Relaxed surfaces of SrTi2O5 (Cmcm)

Miller indices refer to the conventional cell with roughly a = 3.9 Å, b = 10.3 Å, c = 10.1 Å. A slab's termination, or an adsorbate's site, needn't be the most stable one. Unless it was free, the lattice is the bulk crystal's, which may come from another functional.

A (001) slab (40 O, 8 Sr and 16 Ti atoms), relaxed in r2SCAN:
64
Lattice="5.386 0 0 -2.7849 7.2279 0 0 0 35.4538" pbc="T T F"
Sr 0.548 0.221 7.661
O 2.863 0.825 7.809
O 2.599 5.234 8.125
O -0.349 2.022 8.871
Ti 3.27 1.316 9.431
Ti 1.984 4.86 9.678
O 2.3 2.948 9.851
O 1.044 6.627 9.981
O 1.529 0.55 10.35
Ti 0.47 2.317 10.473
O 0.236 4.268 10.53
O 3.164 5.302 11.039
Ti -0.496 6.054 10.958
O 4.323 1.71 11.212
Sr 3.272 3.334 12.613
Sr 2.244 7.114 12.623
O -0.169 6.284 12.682
O 1.059 2.368 12.788
O 3.051 5.306 14.032
O 4.291 1.668 14.073
Ti 0.682 2.352 14.569
Ti -0.746 5.919 14.72
O 0.345 4.3 14.802
O 1.625 0.6 14.966
O 2.383 2.985 15.506
O 1.084 6.646 15.596
Ti 3.47 1.345 15.725
Ti 2.006 4.907 15.837
O -0.329 2.056 16.319
O -1.6 5.494 16.325
Sr 0.707 0.271 17.583
O 1.614 4.761 17.635
O 3.007 1.147 17.819
Sr -0.685 3.885 17.871
O -0.208 1.88 19.129
O -1.721 5.67 19.135
Ti 3.399 1.293 19.616
Ti 2.078 4.959 19.729
O 2.477 3.032 19.858
O 0.991 6.599 19.948
O 0.232 4.214 20.487
O 1.738 0.686 20.652
Ti 0.646 2.306 20.734
Ti -0.711 5.966 20.884
O 4.443 1.692 21.421
O 2.898 5.282 21.381
O -0.333 5.982 22.666
O 1.223 2.67 22.771
Sr 3.636 3.5 22.831
Sr 1.879 6.948 22.841
O 2.931 5.324 24.242
O 4.556 1.688 24.415
Ti 0.897 2.44 24.496
O 1.628 0.654 24.924
Ti -0.923 5.93 24.98
O 0.137 4.163 25.104
O 2.437 3.013 25.473
O 0.907 6.562 25.603
Ti 3.376 1.247 25.776
Ti 1.877 4.93 26.023
O -1.742 5.636 26.582
O 3.992 1.62 27.328
O 1.47 4.439 27.645
Sr -0.844 3.835 27.793

A (001) slab (20 O, 4 Sr and 8 Ti atoms), relaxed in r2SCAN with the first 16 atoms held:
32
Lattice="3.8729 0 0 1.9365 5.0259 0 0 0 34.0536" pbc="T T F"
O 1.936 1.829 12.713
Sr 1.936 4.288 12.713
O 3.873 4.605 14.114
Ti 1.936 1.393 14.629
O 3.873 1.743 14.892
O 1.936 3.283 15.549
Ti 3.873 3.633 15.811
O 1.936 0.421 16.327
Sr 3.873 0.738 17.727
O 3.873 3.197 17.727
O 1.936 0.421 19.127
Ti 3.873 3.633 19.642
O 1.936 3.283 19.905
O 3.873 1.743 20.562
Ti 1.936 1.393 20.825
O 3.873 4.605 21.34
Sr 3.873 0.608 7.862
O 3.873 3.058 7.854
O 1.936 0.399 9.033
Ti 3.873 3.5 9.596
O 1.936 3.268 9.951
O 3.873 1.665 10.514
Ti 1.936 1.352 10.825
O 3.873 4.623 11.312
O 1.936 1.799 22.742
Sr 1.936 4.284 22.66
O 3.873 4.527 24.063
Ti 1.936 1.382 24.751
O 3.873 1.673 24.826
O 1.936 3.182 25.61
Ti 3.873 3.684 25.619
O 1.936 0.268 26.359

A (010) slab (30 O, 6 Sr and 12 Ti atoms), relaxed in r2SCAN:
48
Lattice="3.8729 0 0 0 10.0269 0 0 0 29.6355" pbc="T T F"
O 0 5.796 7.56
O 0 9.244 7.56
Sr 1.936 7.52 7.822
Ti 0 0.521 8.733
O 0 2.507 8.741
Ti 0 4.493 8.733
O 1.936 0.345 9.125
O 1.936 4.669 9.125
O 1.936 7.52 10.336
O 0 5.335 10.547
O 0 9.705 10.547
Ti 1.936 5.633 10.883
Ti 1.936 9.408 10.883
Sr 0 2.507 11.375
O 1.936 1.118 11.871
O 1.936 3.896 11.871
O 1.936 6.137 12.688
O 1.936 8.904 12.688
Sr 0 7.52 13.105
Ti 1.936 0.602 13.669
Ti 1.936 4.411 13.669
O 0 0.305 14.038
O 0 4.709 14.038
O 1.936 2.507 14.121
O 0 7.52 15.515
O 1.936 5.318 15.597
O 1.936 9.722 15.597
Ti 0 5.616 15.966
Ti 0 9.425 15.966
Sr 1.936 2.507 16.531
O 0 1.123 16.948
O 0 3.89 16.948
O 0 6.131 17.764
O 0 8.909 17.764
Sr 1.936 7.52 18.261
Ti 0 0.619 18.753
Ti 0 4.394 18.753
O 1.936 0.322 19.088
O 1.936 4.692 19.088
O 0 2.507 19.299
O 0 5.358 20.51
O 0 9.682 20.51
Ti 1.936 5.534 20.903
O 1.936 7.52 20.894
Ti 1.936 9.506 20.903
Sr 0 2.507 21.814
O 1.936 0.783 22.076
O 1.936 4.231 22.076

A (113) slab (50 O, 10 Sr and 20 Ti atoms), relaxed in r2SCAN:
80
Lattice="5.386 0 0 -1.2087 14.7677 0 0 0 28.003" pbc="T T F"
O 3.531 0.347 8.048
Sr 3.29 2.753 7.996
O 1.013 3.468 8.016
O 4.157 5.045 8.074
O 1.63 6.377 8.313
O -0.349 13.367 8.601
O -0.041 10.437 8.665
Ti 0.52 4.931 8.843
Ti 3.487 14.246 8.988
Ti 3.225 6.132 9.314
Ti -0.67 11.72 9.566
Sr 0.632 8.358 9.67
O 2.859 12.693 9.845
O -0.432 6.244 10.042
O 5.128 0.632 10.358
O 2.399 4.931 10.356
O 2.937 7.902 10.378
O 2.974 2.264 10.484
O 0.212 3.603 10.64
Sr 0.881 14.741 10.586
O 0.493 12.231 10.937
O 3.749 10.577 10.98
Ti 4.627 2.224 11.415
Ti 2.199 11.624 11.389
Ti 1.978 3.58 11.664
Ti 3.352 8.829 11.935
O -0.311 8.056 11.994
O 1.578 9.981 12.168
Sr 4.756 5.636 12.327
O 3.677 3.43 12.51
O 1.025 2.15 12.575
O 2.53 12.704 12.767
O 4.207 0.833 13
O 1.588 4.916 13.046
O 0.375 14.322 12.997
Sr -0.461 12.041 13.239
O 2.363 7.753 13.293
Ti 0.529 8.892 13.538
O 4.267 9.721 13.504
Ti 0.567 0.82 13.948
Ti 2.034 14.298 14.055
O 3.721 5.396 14.499
Ti 2.072 6.226 14.465
O 0.238 7.364 14.71
Sr 3.062 3.077 14.764
O 2.226 0.795 15.006
O 1.014 10.201 14.957
O 3.78 14.285 15.003
O 0.071 2.414 15.236
O 1.576 12.968 15.428
O 4.31 11.688 15.493
Sr 3.231 9.481 15.676
O 1.023 5.137 15.835
O 2.912 7.062 16.009
Ti 4.635 6.289 16.068
Ti 0.623 11.537 16.339
Ti 0.402 3.493 16.614
Ti 3.361 12.894 16.588
O 4.238 4.541 17.023
O 2.109 2.886 17.066
Sr 1.72 0.376 17.417
O 2.389 11.515 17.363
O -0.373 12.853 17.519
O -0.336 7.216 17.625
O 0.202 10.187 17.647
O 2.859 14.486 17.645
O 3.033 8.874 17.961
O 5.128 2.425 18.158
Sr 1.969 6.76 18.333
Ti 3.271 3.397 18.437
Ti -0.624 8.986 18.689
Ti 4.5 0.872 19.015
Ti 2.081 10.187 19.16
O 2.642 4.681 19.338
O 2.95 1.751 19.402
O 0.972 8.74 19.69
O 3.83 10.072 19.929
O 0.279 0.003 19.955
O 1.588 11.65 19.988
Sr -0.689 12.365 20.007

A (021) slab (30 O, 6 Sr and 12 Ti atoms), relaxed in r2SCAN:
48
Lattice="3.8729 0 0 1.9365 11.216 0 0 0 28.6403" pbc="T T F"
O 1.936 8.28 7.815
Sr 3.873 6.772 8.261
O 3.873 3.514 8.574
Ti 1.936 3.43 8.986
O 1.936 5.481 8.97
Ti 1.936 9.151 9.328
O 1.936 1.6 9.423
O 3.873 9.57 9.374
O 1.936 10.959 10.327
Ti 1.936 0.057 10.483
O 1.936 7.706 10.478
O 1.936 3.831 10.774
Ti 1.936 5.751 10.857
O 3.873 5.726 11.208
Sr 3.873 2.603 11.575
O 1.936 1.277 11.998
O 3.873 10.13 12.168
Sr 1.936 8.806 12.758
O 1.936 5.687 12.913
Ti 3.873 5.603 13.338
Ti 1.936 0.169 13.535
O 3.873 7.565 13.459
O 3.873 0.464 13.788
O 3.873 3.735 13.797
O 3.873 9.778 14.844
O 1.936 1.833 14.853
Ti 3.873 2.127 15.105
O 3.873 5.948 15.181
Ti 3.873 7.91 15.302
O 1.936 7.825 15.727
Sr 1.936 4.707 15.882
O 3.873 3.383 16.472
O 3.873 1.019 16.642
Sr 3.873 10.909 17.065
O 3.873 7.786 17.432
Ti 1.936 7.762 17.784
O 1.936 9.682 17.866
Ti 3.873 2.24 18.158
O 1.936 5.806 18.162
O 1.936 2.554 18.314
O 3.873 0.697 19.217
O 3.873 3.942 19.266
Ti 1.936 4.361 19.312
O 1.936 8.032 19.671
Ti 1.936 10.082 19.654
O 3.873 9.998 20.066
Sr 3.873 6.74 20.379
O 1.936 5.232 20.825
